Relaxed structures from a DFT study of C on Se's site in free-standing monolayer MoSSe (Janus 2H)

They can include metastable forms and reference structures, such as a clean host or a free molecule. Learned potentials proposed many of the starting structures, and made any amorphous part.

A slab (CMo36S36Se35, charge -2), relaxed in rev-vdW-DF2:
108
Lattice="19.416 0 0 -9.708 16.8147 0 0 0 19" pbc="T T F"
Se 6.44 1.866 7.74
Se 9.708 1.867 7.73
Se 12.975 1.866 7.74
Se 8.081 4.666 7.729
Se 11.336 4.666 7.73
Se -3.219 7.447 7.74
Se 3.219 7.447 7.74
Se 6.463 7.467 7.73
Se 9.708 7.473 7.727
Se 12.953 7.467 7.729
Se -4.853 10.276 7.73
Se -1.616 10.265 7.731
Se 1.616 10.265 7.731
Se 4.853 10.276 7.73
Se 8.091 10.286 7.729
Se 11.325 10.286 7.729
Se -6.486 13.106 7.74
Se -3.244 13.085 7.731
Se 0 13.078 7.726
Se 3.244 13.085 7.731
Se 6.486 13.106 7.74
Se -1.628 15.884 7.731
Se 1.628 15.884 7.731
Se 3.149 1.879 7.794
Se 16.267 1.879 7.794
Se -1.583 4.59 7.794
Se 1.584 4.59 7.794
Se 4.829 4.656 7.752
Se 14.587 4.656 7.752
Se 0 7.434 7.752
Se 9.708 13.107 7.752
Se -4.888 15.9 7.752
Se 4.888 15.9 7.752
Se -8.143 15.95 7.794
Se 8.143 15.95 7.794
C 0 1.869 8.51
Mo 8.084 2.796 9.435
Mo 11.332 2.796 9.435
Mo 6.467 5.602 9.441
Mo 9.708 5.601 9.43
Mo 12.949 5.602 9.441
Mo -4.845 8.406 9.435
Mo -1.613 8.405 9.446
Mo 1.613 8.405 9.446
Mo 4.845 8.406 9.435
Mo 8.087 8.409 9.43
Mo 11.33 8.409 9.43
Mo -6.469 11.218 9.435
Mo -3.233 11.211 9.433
Mo 0 11.211 9.432
Mo 3.233 11.211 9.433
Mo 6.469 11.218 9.435
Mo 9.708 11.215 9.441
Mo -4.853 14.018 9.446
Mo -1.617 14.012 9.432
Mo 1.617 14.012 9.432
Mo 4.853 14.018 9.446
Mo -3.241 16.811 9.446
Mo 0 16.811 9.433
Mo 3.241 16.811 9.446
Mo 3.231 0.003 9.489
Mo 16.185 0.003 9.489
Mo 0 0.133 9.549
Mo -1.504 2.737 9.549
Mo 1.503 2.736 9.549
Mo 4.85 2.804 9.466
Mo 14.566 2.804 9.466
Mo -3.235 5.6 9.466
Mo 0 5.599 9.489
Mo 3.235 5.6 9.466
Mo 8.094 14.015 9.466
Mo 11.322 14.015 9.466
S 3.241 1.867 11.025
S 6.477 1.862 10.982
S 9.708 1.864 10.965
S 12.939 1.862 10.982
S 16.175 1.866 11.026
S -1.619 4.676 11.025
S 1.619 4.676 11.025
S 4.859 4.673 10.989
S 8.091 4.667 10.965
S 11.325 4.667 10.965
S 14.558 4.673 10.989
S -3.233 7.48 10.982
S 0 7.485 10.995
S 3.233 7.48 10.982
S 6.469 7.476 10.965
S 9.708 7.473 10.959
S 12.947 7.476 10.965
S -4.85 10.278 10.965
S -1.616 10.281 10.969
S 1.616 10.281 10.969
S 4.85 10.278 10.965
S 8.086 10.276 10.965
S 11.33 10.276 10.965
S -6.465 13.077 10.982
S -3.23 13.077 10.969
S 0 13.078 10.965
S 3.23 13.077 10.969
S 6.464 13.077 10.982
S 9.708 13.073 10.989
S -8.086 15.877 11.025
S -4.844 15.875 10.995
S -1.614 15.876 10.969
S 1.614 15.876 10.969
S 4.844 15.875 10.995
S 8.087 15.877 11.025
S 0 1.869 11.274
